Relaxed crystal structures

Hf2GeSiO8 (I-4m2), relaxed in r2SCAN:
{"group": "I-4m2", "cell": {"a": 6.632, "c": 6.112}, "sites": [["Hf", "2a", 0, 0, 0], ["Hf", "2d", 0, 0.5, 0.75], ["Si", "2b", 0, 0, 0.5], ["Ge", "2c", 0, 0.5, 0.25], ["O", "8i", 0, 0.3109, 0.0544], ["O", "8i", 0, 0.1833, 0.678]]}
